Relaxed structures from a DFT study of interstitial H at the intrinsic stacking fault on (111) in BN (F-43m)

They can include metastable forms and reference structures, such as a clean host or a free molecule. Learned potentials proposed many of the starting structures, and made any amorphous part.

A guest at one site (B132HN132, charge +1), relaxed in r2SCAN:
265
Lattice="7.6573 -4.4209 0 0 8.8419 0 0 0 22.9619" pbc="T T T"
N 3.828 -2.208 1.544
N 6.381 -2.208 1.544
N 0 0.003 1.544
N 2.552 0.003 1.544
N 5.104 0.003 1.544
N 1.276 2.214 1.544
N 3.828 2.213 1.544
N 6.381 2.213 1.544
N -0.001 4.424 1.544
N 2.552 4.424 1.544
N 5.104 4.424 1.544
N 1.276 6.634 1.544
B 5.104 -2.945 2.065
B 1.276 -0.735 2.065
B 3.828 -0.735 2.065
B 6.38 -0.735 2.065
B 0 1.476 2.065
B 2.552 1.476 2.065
B 5.104 1.476 2.065
B 1.276 3.686 2.065
B 3.828 3.686 2.065
B 6.381 3.686 2.065
B -0.001 5.897 2.065
B 2.552 5.897 2.065
N 5.104 -2.948 3.627
N 1.276 -0.737 3.627
N 3.828 -0.737 3.627
N 6.381 -0.737 3.627
N 0 1.473 3.627
N 2.552 1.473 3.627
N 5.105 1.473 3.627
N 1.276 3.684 3.627
N 3.828 3.683 3.627
N 6.381 3.684 3.627
N 0 5.894 3.627
N 2.552 5.894 3.627
B 5.105 -1.475 4.145
B 1.276 0.736 4.145
B 3.828 0.736 4.145
B 6.381 0.736 4.145
B 0 2.946 4.145
B 2.552 2.946 4.145
B 5.105 2.946 4.145
B 1.276 5.156 4.145
B 3.828 5.156 4.145
B 6.381 5.156 4.145
B 0 7.367 4.145
B 2.552 7.367 4.145
N 5.105 -1.478 5.71
N 1.276 0.733 5.71
N 3.829 0.733 5.71
N 6.381 0.733 5.711
N 0 2.943 5.711
N 2.552 2.943 5.71
N 5.105 2.943 5.71
N 1.276 5.153 5.71
N 3.828 5.153 5.71
N 6.381 5.154 5.711
N 0 7.364 5.71
N 2.552 7.364 5.71
B 6.381 -2.215 6.226
B 2.552 -0.005 6.226
B 5.105 -0.005 6.226
B 1.276 2.206 6.226
B 3.829 2.206 6.226
B 6.382 2.206 6.226
B 0 4.416 6.227
B 2.552 4.416 6.226
B 5.105 4.416 6.227
B 1.276 6.626 6.226
B 3.829 6.626 6.226
B 0 8.837 6.226
N 6.38 -2.217 7.795
N 2.553 -0.008 7.794
N 5.106 -0.007 7.795
N 1.276 2.203 7.795
N 3.829 2.203 7.795
N 6.382 2.204 7.795
N 0.001 4.413 7.796
N 2.553 4.413 7.796
N 5.104 4.413 7.796
N 1.276 6.623 7.794
N 3.829 6.623 7.794
N -0.001 8.835 7.795
B 7.656 -2.954 8.308
B 3.829 -0.747 8.306
B 6.382 -0.745 8.309
B 2.553 1.465 8.306
B 5.107 1.467 8.307
B 1.277 3.676 8.309
B 3.828 3.676 8.309
B 6.381 3.676 8.31
B 0.001 5.886 8.309
B 2.553 5.886 8.308
B 5.105 5.886 8.309
B 1.276 8.095 8.306
N 7.655 -2.956 9.878
N 3.831 -0.751 9.874
N 6.383 -0.747 9.882
N 2.553 1.461 9.876
N 5.108 1.465 9.878
N 1.278 3.673 9.884
N 3.827 3.673 9.884
N 6.38 3.674 9.883
N 0.001 5.884 9.882
N 2.553 5.884 9.881
N 5.105 5.883 9.881
N 1.275 8.092 9.875
B 5.108 -1.486 10.396
B 1.269 0.72 10.383
B 3.837 0.719 10.383
B 6.383 0.727 10.398
B 0.002 2.938 10.399
B 2.552 2.933 10.394
B 5.103 2.938 10.399
B 7.655 2.936 10.398
B 1.277 5.148 10.399
B 3.828 5.149 10.398
B 6.38 5.147 10.399
B 2.553 7.357 10.394
N 5.111 -1.49 11.982
N 1.266 0.711 11.959
N 3.841 0.708 11.956
N 6.381 0.728 11.986
N 0.006 2.94 11.992
N 2.551 2.918 11.999
N 5.098 2.94 11.993
N 7.653 2.934 11.984
N 1.279 5.147 11.989
N 3.826 5.147 11.988
N 6.382 5.148 11.987
N 2.553 7.356 11.982
B 2.55 1.394 12.432
B 3.84 -0.763 12.497
B 6.384 -0.745 12.51
B 0.001 1.466 12.505
B 5.105 1.462 12.502
B 7.654 1.466 12.507
B 1.282 3.677 12.502
B 3.82 3.68 12.496
B 6.379 3.676 12.51
B 2.551 5.891 12.506
B 5.11 5.884 12.507
B 1.269 8.087 12.501
N 2.577 1.267 13.999
N 5.116 -2.95 14.093
N 3.854 -0.78 14.087
N 6.388 -0.738 14.093
N 0.009 1.476 14.089
N 5.095 1.465 14.088
N 7.648 1.483 14.093
H 2.952 2.193 14.077
N 1.269 3.713 14.108
N 3.815 3.712 14.111
N 6.372 3.682 14.093
N 2.549 5.908 14.096
N 1.267 8.098 14.09
B 2.552 -1.471 14.62
B 5.121 -1.486 14.619
B 7.647 -1.474 14.63
B 1.253 0.718 14.62
B 3.869 0.65 14.611
B 6.381 0.736 14.62
B 5.111 2.943 14.633
B 7.648 2.952 14.62
B 1.255 5.218 14.63
B 3.841 5.217 14.633
B 6.383 5.155 14.62
B 2.515 3.335 14.775
N 6.381 -3.675 16.179
N 2.551 -1.459 16.179
N 5.108 -1.465 16.181
N 7.654 -1.463 16.181
N 3.826 0.742 16.167
N 6.38 0.747 16.178
N 1.28 0.754 16.171
N 2.545 2.986 16.193
N 5.103 2.956 16.179
N 7.654 2.961 16.18
N 1.271 5.185 16.188
N 3.83 5.184 16.188
B 7.654 -4.409 16.707
B 3.831 -2.186 16.714
B 6.377 -2.202 16.71
B 2.552 0.011 16.705
B 5.108 0.008 16.708
B 7.65 0.015 16.711
B 1.258 2.223 16.709
B 3.841 2.219 16.7
B 6.384 2.22 16.709
B 5.109 4.435 16.71
B 2.55 4.482 16.746
B 1.272 6.657 16.714
N 3.828 -2.195 18.265
N 6.38 -2.2 18.262
N 0 0.013 18.26
N 2.551 0.013 18.259
N 5.104 0.012 18.26
N 7.656 0.012 18.262
N 1.275 2.224 18.257
N 3.826 2.222 18.252
N 6.38 2.222 18.261
N 2.551 4.442 18.272
N 5.104 4.432 18.261
N 1.275 6.648 18.265
B 5.104 -2.935 18.791
B 7.655 -2.937 18.789
B 1.275 -0.723 18.79
B 3.828 -0.723 18.79
B 6.379 -0.726 18.789
B 2.551 1.484 18.785
B 5.105 1.484 18.786
B 7.656 1.486 18.79
B 1.271 3.697 18.791
B 3.831 3.696 18.789
B 6.381 3.695 18.788
B 2.551 5.916 18.798
N 5.104 -2.938 20.343
N 1.275 -0.726 20.343
N 3.828 -0.726 20.343
N 6.38 -0.728 20.342
N -0.001 1.483 20.342
N 2.552 1.484 20.339
N 5.103 1.483 20.34
N 7.656 1.483 20.343
N 1.275 3.694 20.342
N 3.828 3.693 20.341
N 6.381 3.693 20.342
N 2.551 5.907 20.346
B 6.38 -3.676 20.868
B 2.552 -1.463 20.87
B 5.104 -1.465 20.868
B 7.656 -1.465 20.868
B 1.275 0.746 20.868
B 3.828 0.746 20.867
B 6.38 0.746 20.867
B 2.552 2.956 20.867
B 5.105 2.956 20.867
B 1.275 5.167 20.869
B 3.828 5.167 20.869
B -0.001 7.377 20.868
N 6.381 -3.678 22.423
N 2.552 -1.467 22.425
N 5.104 -1.467 22.424
N 7.656 -1.467 22.424
N 1.276 0.744 22.423
N 3.828 0.744 22.423
N 6.38 0.743 22.423
N 2.552 2.954 22.423
N 5.104 2.954 22.423
N 1.275 5.164 22.424
N 3.828 5.164 22.424
N -0.001 7.375 22.424
B 3.828 -2.205 22.947
B 6.38 -2.205 22.947
B -0.001 0.006 22.947
B 2.552 0.006 22.947
B 5.104 0.006 22.947
B 7.656 0.005 22.947
B 1.276 2.216 22.947
B 3.828 2.216 22.947
B 6.38 2.216 22.947
B 2.552 4.426 22.947
B 5.104 4.426 22.947
B 1.275 6.637 22.947

A guest at one site (B132HN132, charge +1), relaxed in r2SCAN:
265
Lattice="7.6573 -4.4209 0 0 8.8419 0 0 0 22.9619" pbc="T T T"
N 6.378 -2.211 1.542
N 2.549 -0.001 1.542
N 5.102 -0.001 1.543
N 7.654 -0.001 1.542
N 1.273 2.209 1.542
N 3.825 2.21 1.543
N 6.378 2.21 1.542
N 2.549 4.42 1.543
N 5.102 4.421 1.542
N 7.654 4.42 1.541
N 1.273 6.631 1.542
N 3.825 6.631 1.542
B 7.655 -2.948 2.066
B 3.826 -0.737 2.066
B 6.378 -0.737 2.066
B 2.549 1.473 2.066
B 5.102 1.473 2.066
B 7.655 1.473 2.066
B 1.274 3.683 2.066
B 3.826 3.684 2.066
B 6.379 3.684 2.066
B 2.55 5.894 2.066
B 5.102 5.894 2.066
B 1.273 8.105 2.066
N 5.103 -2.947 3.625
N 7.656 -2.947 3.625
N 1.275 -0.736 3.625
N 3.827 -0.736 3.625
N 6.38 -0.737 3.625
N 2.551 1.474 3.625
N 5.104 1.474 3.625
N 7.656 1.474 3.625
N 1.275 3.684 3.625
N 3.827 3.685 3.625
N 6.38 3.684 3.625
N 2.551 5.895 3.625
B 6.38 -3.684 4.146
B 2.551 -1.473 4.146
B 5.104 -1.473 4.146
B 7.656 -1.473 4.146
B 1.275 0.737 4.146
B 3.828 0.737 4.146
B 6.38 0.737 4.146
B 2.551 2.948 4.146
B 5.104 2.948 4.146
B 7.656 2.948 4.146
B 1.275 5.158 4.146
B 3.828 5.158 4.146
N 6.381 -3.683 5.708
N 2.553 -1.472 5.709
N 5.105 -1.472 5.709
N 1.276 0.738 5.709
N 3.829 0.738 5.709
N 6.381 0.738 5.709
N 0 2.949 5.709
N 2.553 2.949 5.709
N 5.105 2.949 5.708
N 1.276 5.159 5.709
N 3.829 5.159 5.709
N 0 7.37 5.708
B 3.829 -2.209 6.227
B 6.382 -2.209 6.227
B 0.001 0.002 6.227
B 2.553 0.002 6.227
B 5.106 0.001 6.227
B 1.277 2.212 6.227
B 3.829 2.212 6.227
B 6.382 2.212 6.227
B 0.001 4.422 6.227
B 2.553 4.423 6.227
B 5.106 4.423 6.227
B 1.277 6.633 6.227
N 3.831 -2.208 7.793
N 6.383 -2.208 7.793
N 0.002 0.002 7.793
N 2.554 0.002 7.793
N 5.107 0.002 7.793
N 1.278 2.213 7.793
N 3.831 2.213 7.793
N 6.383 2.213 7.793
N 0.002 4.423 7.793
N 2.554 4.423 7.793
N 5.107 4.423 7.793
N 1.278 6.634 7.793
B 5.107 -2.945 8.309
B 1.279 -0.734 8.309
B 3.831 -0.735 8.309
B 6.384 -0.734 8.309
B 0.002 1.476 8.309
B 2.555 1.476 8.309
B 5.107 1.476 8.309
B 1.278 3.687 8.309
B 3.831 3.687 8.309
B 6.384 3.687 8.309
B 0.002 5.897 8.309
B 2.555 5.897 8.309
N 5.109 -2.944 9.877
N 1.28 -0.733 9.878
N 3.832 -0.734 9.878
N 6.385 -0.734 9.878
N 0.004 1.477 9.878
N 2.556 1.477 9.878
N 5.109 1.477 9.877
N 1.28 3.687 9.878
N 3.832 3.688 9.877
N 6.385 3.687 9.877
N 0.004 5.898 9.877
N 2.556 5.898 9.878
B 6.385 -3.681 10.395
B 2.556 -1.47 10.396
B 5.109 -1.47 10.396
B 1.28 0.74 10.396
B 3.833 0.74 10.395
B 6.386 0.74 10.396
B 0.004 2.95 10.396
B 2.556 2.951 10.395
B 5.109 2.951 10.394
B 1.28 5.161 10.396
B 3.833 5.162 10.396
B 0.004 7.372 10.395
N 6.387 -3.68 11.98
N 2.557 -1.469 11.982
N 5.11 -1.47 11.981
N 1.282 0.741 11.982
N 3.836 0.741 11.979
N 6.387 0.74 11.98
N 0.006 2.95 11.982
N 2.558 2.953 11.979
N 5.11 2.952 11.978
N 1.281 5.162 11.981
N 3.834 5.163 11.98
N 0.005 7.373 11.98
B 5.11 -2.943 12.499
B 1.281 -0.732 12.499
B 3.835 -0.733 12.501
B 6.387 -0.733 12.501
B 0.005 1.477 12.499
B 2.563 1.481 12.496
B 5.112 1.478 12.497
B 1.282 3.689 12.501
B 3.835 3.69 12.497
B 6.385 3.687 12.495
B 0.006 5.898 12.499
B 2.557 5.9 12.501
N 5.113 -2.945 14.087
N 1.279 -0.73 14.095
N 3.837 -0.733 14.086
N 6.389 -0.734 14.086
N 0.006 1.474 14.095
N 2.567 1.483 14.079
N 5.115 1.478 14.082
N 1.283 3.691 14.086
N 3.837 3.692 14.082
N 6.383 3.686 14.083
N 0.005 5.902 14.087
N 2.558 5.902 14.086
B 2.561 -1.469 14.605
B 5.115 -1.471 14.605
B 1.291 0.747 14.574
B 3.849 0.74 14.597
B 6.389 0.738 14.6
B 5.105 2.948 14.598
B 0.008 2.954 14.605
B 2.564 2.965 14.597
B 7.652 2.952 14.59
B 1.283 5.167 14.605
B 3.833 5.165 14.6
B 6.381 5.153 14.59
N 1.465 0.847 16.13
N 2.56 -1.459 16.173
N 5.119 -1.477 16.175
N 3.879 0.74 16.171
N 6.39 0.728 16.174
N 0.015 2.948 16.173
N 5.098 2.944 16.175
N 7.632 2.934 16.177
N 2.58 2.991 16.171
N 6.356 5.144 16.177
N 1.279 5.173 16.175
N 3.825 5.172 16.174
B 3.837 -2.205 16.699
B 6.389 -2.202 16.708
B 2.651 0.008 16.689
B 5.128 -0.006 16.698
B 3.837 2.217 16.699
B 6.345 2.168 16.705
B 1.331 2.293 16.689
B 0.008 4.427 16.699
B 2.557 4.446 16.698
B 5.049 4.413 16.705
B 1.286 6.636 16.708
H 0.858 0.497 16.847
B 7.31 4.221 16.793
N 2.553 0.002 18.25
N 1.277 2.212 18.25
N 6.378 -2.212 18.258
N 5.104 -0.005 18.261
N 7.655 0 18.259
N 3.823 2.209 18.26
N 6.365 2.198 18.265
N 2.547 4.425 18.261
N 5.085 4.415 18.265
N 7.622 4.401 18.257
N 1.273 6.631 18.258
N 3.827 6.631 18.259
B 7.643 -2.932 18.783
B 3.83 -0.741 18.789
B 6.378 -0.734 18.789
B 2.552 1.475 18.786
B 5.092 1.462 18.793
B 7.652 1.467 18.79
B 1.272 3.689 18.789
B 3.811 3.68 18.793
B 6.33 3.656 18.817
B 2.552 5.892 18.789
B 5.095 5.896 18.79
B 1.282 8.087 18.783
N 7.652 -2.951 20.332
N 3.824 -0.739 20.341
N 6.377 -0.739 20.341
N 2.547 1.471 20.339
N 5.097 1.469 20.345
N 7.652 1.472 20.341
N 1.271 3.683 20.341
N 3.82 3.681 20.345
N 6.369 3.678 20.347
N 2.548 5.894 20.341
N 5.1 5.893 20.341
N 1.269 8.104 20.332
B 5.1 -1.475 20.87
B 7.652 -1.474 20.867
B 1.272 0.736 20.864
B 3.822 0.734 20.87
B 6.375 0.734 20.87
B 2.545 2.945 20.87
B 5.091 2.941 20.876
B 7.652 2.942 20.869
B 1.272 5.156 20.87
B 3.822 5.156 20.87
B 6.373 5.158 20.869
B 2.549 7.366 20.867
N 5.1 -1.475 22.422
N 7.653 -1.476 22.421
N 1.271 0.735 22.419
N 3.823 0.735 22.423
N 6.377 0.735 22.423
N 2.547 2.945 22.423
N 5.099 2.945 22.425
N 7.653 2.946 22.42
N 1.272 5.156 22.422
N 3.824 5.157 22.423
N 6.377 5.156 22.42
N 2.547 7.367 22.421
B 6.377 -2.211 22.948
B 2.548 -0.001 22.948
B 5.1 -0.001 22.949
B 7.653 -0.002 22.948
B 1.272 2.209 22.948
B 6.377 2.209 22.949
B 2.548 4.419 22.949
B 5.1 4.42 22.949
B 7.653 4.42 22.947
B 1.272 6.63 22.948
B 3.824 6.63 22.948
B 3.823 2.208 22.951

A guest at one site (B132HN132, charge +1), relaxed in r2SCAN:
265
Lattice="7.6573 -4.4209 0 0 8.8419 0 0 0 22.9619" pbc="T T T"
N 3.83 -2.209 1.548
N 6.382 -2.209 1.549
N 0.001 0.001 1.548
N 2.554 0.001 1.548
N 5.106 0.001 1.548
N 1.277 2.212 1.548
N 3.83 2.212 1.549
N 6.382 2.212 1.548
N 0.001 4.423 1.548
N 2.553 4.423 1.548
N 5.105 4.422 1.548
N 1.277 6.633 1.549
B 5.106 -2.946 2.067
B 1.277 -0.736 2.068
B 3.83 -0.736 2.067
B 6.382 -0.736 2.068
B 0.001 1.475 2.068
B 2.553 1.475 2.068
B 5.106 1.475 2.068
B 1.277 3.686 2.067
B 3.829 3.685 2.068
B 6.382 3.685 2.067
B 0.001 5.896 2.068
B 2.553 5.896 2.068
N 5.105 -2.946 3.628
N 1.277 -0.736 3.628
N 3.829 -0.736 3.628
N 6.381 -0.736 3.628
N 0 1.475 3.628
N 2.553 1.475 3.628
N 5.105 1.475 3.628
N 1.277 3.685 3.628
N 3.829 3.685 3.628
N 6.381 3.685 3.628
N 0 5.896 3.628
N 2.553 5.896 3.628
B 6.381 -3.683 4.145
B 2.553 -1.473 4.145
B 5.105 -1.473 4.145
B 1.276 0.738 4.145
B 3.829 0.738 4.145
B 6.381 0.738 4.145
B 0 2.948 4.145
B 2.553 2.948 4.145
B 5.105 2.948 4.145
B 1.276 5.159 4.145
B 3.829 5.159 4.145
B 0 7.369 4.145
N 6.381 -3.683 5.709
N 2.552 -1.473 5.709
N 5.104 -1.473 5.709
N 1.276 0.737 5.709
N 3.829 0.738 5.709
N 6.381 0.737 5.709
N 0 2.948 5.709
N 2.552 2.948 5.709
N 5.105 2.948 5.709
N 1.276 5.158 5.709
N 3.828 5.158 5.709
N 0 7.369 5.709
B 3.828 -2.21 6.223
B 6.38 -2.21 6.223
B -0.001 0 6.222
B 2.552 0 6.222
B 5.105 0.001 6.223
B 1.276 2.211 6.222
B 3.829 2.211 6.223
B 6.381 2.211 6.223
B -0.001 4.421 6.223
B 2.552 4.421 6.223
B 5.104 4.422 6.223
B 1.276 6.631 6.223
N 7.656 -4.421 7.79
N 3.827 -2.21 7.791
N 6.379 -2.21 7.791
N 2.552 0 7.79
N 5.104 0.001 7.791
N 7.656 0 7.791
N 1.275 2.211 7.79
N 3.828 2.211 7.791
N 6.38 2.21 7.791
N 2.552 4.421 7.791
N 5.104 4.421 7.791
N 1.275 6.631 7.791
B 5.103 -2.947 8.303
B 7.655 -2.946 8.299
B 3.829 -0.737 8.302
B 6.379 -0.736 8.303
B 2.552 1.474 8.299
B 5.105 1.474 8.303
B 7.656 1.473 8.303
B 1.275 3.686 8.302
B 3.828 3.685 8.303
B 6.379 3.684 8.302
B 2.552 5.894 8.303
B 1.275 8.104 8.299
N 7.655 -2.947 9.869
N 3.829 -0.738 9.872
N 6.379 -0.736 9.874
N 2.552 1.474 9.87
N 5.104 1.474 9.874
N 7.655 1.472 9.874
N 1.275 3.686 9.872
N 3.828 3.685 9.874
N 6.377 3.683 9.872
N 2.551 5.893 9.874
N 5.102 5.895 9.874
N 1.275 8.104 9.869
B 5.104 -1.474 10.393
B 7.655 -1.467 10.383
B 1.274 0.736 10.363
B 3.833 0.734 10.383
B 6.379 0.737 10.394
B 5.102 2.946 10.393
B 7.65 2.943 10.383
B 2.551 2.954 10.383
B 1.275 5.159 10.393
B 3.827 5.158 10.394
B 6.373 5.155 10.383
B 2.556 7.364 10.383
N 5.102 -1.473 11.981
N 7.652 -1.466 11.966
N 1.274 0.736 11.963
N 3.834 0.736 11.967
N 6.379 0.736 11.982
N 5.104 2.947 11.981
N 7.65 2.94 11.966
N 2.554 2.954 11.967
N 1.274 5.156 11.981
N 3.826 5.157 11.982
N 6.37 5.157 11.966
N 2.555 7.361 11.966
B 7.615 -2.925 12.441
B 2.587 1.494 12.441
B 1.274 8.058 12.441
B 3.83 -0.739 12.501
B 6.375 -0.733 12.507
B 5.108 1.474 12.507
B 7.653 1.467 12.506
B 1.274 3.688 12.501
B 3.83 3.688 12.507
B 6.375 3.681 12.5
B 2.552 5.889 12.507
B 5.097 5.895 12.506
N 7.645 -2.945 14.039
B 1.259 0.728 14.042
N 2.552 1.474 14.04
N 1.272 8.095 14.039
N 3.83 -0.739 14.085
N 6.386 -0.74 14.09
N 5.097 1.469 14.09
N 7.654 1.479 14.088
N 1.275 3.687 14.085
N 3.82 3.68 14.09
N 6.375 3.682 14.083
N 2.551 5.902 14.09
N 5.108 5.89 14.088
B 2.566 -1.469 14.616
B 5.112 -1.478 14.618
B 3.832 0.72 14.615
B 6.38 0.736 14.619
B 5.096 2.943 14.618
B 7.64 2.949 14.613
B 0.01 2.958 14.616
B 2.539 2.96 14.615
B 6.374 5.143 14.613
B 1.275 5.167 14.618
B 3.827 5.158 14.619
H 1.439 0.833 15.456
N 6.392 -3.684 16.176
N 2.55 -1.463 16.182
N 5.108 -1.474 16.177
N 3.821 0.736 16.182
N 6.382 0.738 16.178
N 0.008 2.941 16.182
N 2.547 2.942 16.182
N 5.103 2.947 16.177
N 1.277 5.162 16.177
N 3.83 5.159 16.178
N 0.005 7.378 16.176
N 1.288 0.745 16.422
B 3.834 -2.21 16.708
B 6.384 -2.21 16.708
B 5.11 -0.001 16.708
B 3.829 2.211 16.71
B 6.379 2.211 16.706
B 0.002 4.426 16.708
B 2.553 4.427 16.708
B 5.104 4.42 16.706
B 1.277 6.635 16.708
B 2.586 -0.016 16.783
B 1.278 2.249 16.783
B 7.636 4.409 16.752
N 3.833 -2.209 18.266
N 6.384 -2.21 18.265
N 2.573 -0.009 18.308
N 5.109 0 18.266
N 1.279 2.234 18.308
N 3.83 2.212 18.267
N 6.382 2.212 18.264
N 0.002 4.425 18.266
N 2.554 4.426 18.266
N 5.106 4.422 18.264
N 7.648 4.416 18.292
N 1.278 6.635 18.265
B 5.107 -2.947 18.792
B 7.653 -2.941 18.811
B 3.842 -0.741 18.812
B 6.385 -0.734 18.792
B 2.562 1.48 18.815
B 5.108 1.474 18.792
B 1.278 3.699 18.812
B 3.83 3.687 18.792
B 6.376 3.682 18.804
B 0.001 5.898 18.792
B 2.556 5.898 18.792
B 1.279 8.1 18.811
N 5.108 -2.947 20.348
N 6.384 -0.735 20.348
N 5.107 1.475 20.348
N 3.83 3.686 20.348
N 0.001 5.898 20.348
N 2.555 5.898 20.348
N 1.278 -0.737 20.357
N 3.837 -0.739 20.359
N 0 1.476 20.357
N 2.557 1.477 20.359
N 1.278 3.694 20.359
N 6.379 3.684 20.354
B 6.381 -3.683 20.877
B 2.557 -1.474 20.878
B 5.11 -1.474 20.877
B 1.278 0.739 20.879
B 3.834 0.738 20.879
B 6.383 0.739 20.872
B 5.105 2.948 20.875
B 0.002 2.952 20.878
B 2.555 2.953 20.879
B 1.278 5.164 20.877
B 3.831 5.16 20.872
B 0 7.369 20.877
N 6.382 -3.683 22.431
N 2.555 -1.472 22.432
N 5.109 -1.473 22.432
N 1.278 0.738 22.432
N 3.832 0.738 22.432
N 6.383 0.738 22.429
N 0.002 2.95 22.432
N 5.105 2.948 22.43
N 2.554 2.95 22.432
N 1.278 5.162 22.432
N 3.83 5.16 22.429
N 0.001 7.369 22.431
B 3.831 -2.209 22.952
B 6.383 -2.209 22.954
B 0.001 0.001 22.953
B 2.555 0.001 22.953
B 5.107 0.001 22.953
B 1.278 2.213 22.953
B 3.83 2.212 22.953
B 6.382 2.212 22.952
B 0.001 4.424 22.952
B 2.554 4.424 22.953
B 5.106 4.422 22.952
B 1.278 6.633 22.954
